Relaxed surfaces of LiS (P42/mnm)

Miller indices refer to the conventional cell with roughly a = 5.0 Å, c = 6.0 Å. A slab's termination, or an adsorbate's site, needn't be the most stable one. Unless it was free, the lattice is the bulk crystal's, which may come from another functional.

A (101) slab (12 Li and 12 S atoms), relaxed in r2SCAN:
24
Lattice="5.0548 0 0 0 7.8905 0 0 0 23.7634" pbc="T T F"
Li 2.606 3.438 7.244
Li 4.976 7.383 7.244
S 3.261 1.172 7.372
S 4.321 5.118 7.372
S 1.796 0.24 8.581
S 0.731 4.185 8.581
Li 5.034 1.874 8.957
Li 2.548 5.819 8.957
Li 2.529 0.252 10.916
Li 5.053 4.197 10.916
S 4.309 1.891 11.307
S 3.273 5.836 11.307
S 0.746 0.937 12.456
S 1.782 4.882 12.456
Li 2.526 2.576 12.847
Li 0.002 6.521 12.847
Li 0.02 0.954 14.807
Li 2.507 4.899 14.807
S 3.259 2.588 15.182
S 4.324 6.533 15.182
S 1.793 1.656 16.391
S 0.734 5.601 16.391
Li 0.079 3.336 16.52
Li 2.449 7.281 16.52

A (112) slab (20 Li and 20 S atoms), relaxed in r2SCAN:
40
Lattice="7.1486 0 0 0 9.3707 0 0 0 24.669" pbc="T T F"
S 0 4.61 6.998
S 1.061 8.569 7.697
S 6.088 8.569 7.697
Li 1.527 6.218 7.798
Li 5.622 6.218 7.798
Li 1.629 1.471 7.905
Li 5.519 1.471 7.905
S 0 3.127 8.51
S 3.574 1.992 9.286
Li 1.808 3.544 10.04
Li 5.34 3.544 10.04
S 2.519 5.88 10.021
S 4.63 5.88 10.021
Li 1.768 8.227 9.992
Li 5.381 8.227 9.992
S 3.574 0.397 10.674
S 0 8.639 11.652
Li 1.785 0.803 12.326
Li 5.364 0.803 12.326
S 1.056 3.149 12.335
S 6.093 3.149 12.335
Li 1.785 5.496 12.344
Li 5.364 5.496 12.344
S 0 7.03 13.017
S 3.574 5.902 13.995
S 2.519 0.419 14.648
S 4.63 0.419 14.648
Li 1.808 2.754 14.629
Li 5.34 2.754 14.629
Li 1.768 7.442 14.677
Li 5.381 7.442 14.677
S 3.574 4.306 15.383
S 0 3.171 16.16
Li 1.629 4.828 16.764
Li 5.519 4.828 16.764
Li 1.527 0.08 16.871
Li 5.622 0.08 16.871
S 1.061 7.1 16.972
S 6.088 7.1 16.972
S 0 1.689 17.671

A (201) slab (20 Li and 20 S atoms), relaxed in r2SCAN:
40
Lattice="5.0548 0 0 0 13.1295 0 0 0 25.9345" pbc="T T F"
S 4.364 11.411 6.99
Li 2.644 9.742 7.25
S 3.242 7.62 8.138
S 0.754 10.802 8.417
Li 2.657 12.266 8.37
Li 4.976 6.01 8.485
S 4.316 3.909 9.344
Li 5.009 8.768 9.43
S 1.777 7.102 9.573
Li 2.584 2.34 9.74
S 3.24 0.174 10.48
Li 2.537 5.061 10.641
Li 0.011 11.571 10.584
S 0.708 3.384 10.795
S 4.274 9.517 11.674
Li 5.038 1.276 11.802
Li 2.498 7.832 11.788
S 1.763 12.732 11.881
S 3.243 5.756 12.883
Li 2.495 10.616 12.926
Li 5.022 4.09 13.009
S 0.715 8.95 13.052
Li 2.51 0.3 14.133
S 4.29 1.974 14.054
Li 5.025 6.874 14.147
S 1.747 5.189 14.26
S 3.235 11.321 15.14
Li 0.01 9.645 15.294
Li 2.539 3.135 15.351
S 0.713 1.402 15.455
Li 0.057 12.366 16.194
S 4.304 7.603 16.362
Li 2.482 5.938 16.504
S 1.788 10.797 16.591
Li 2.449 8.696 17.449
S 3.282 3.903 17.517
Li 0.13 2.44 17.565
S 0.714 7.086 17.797
Li 0.116 4.964 18.684
S 1.836 3.294 18.945
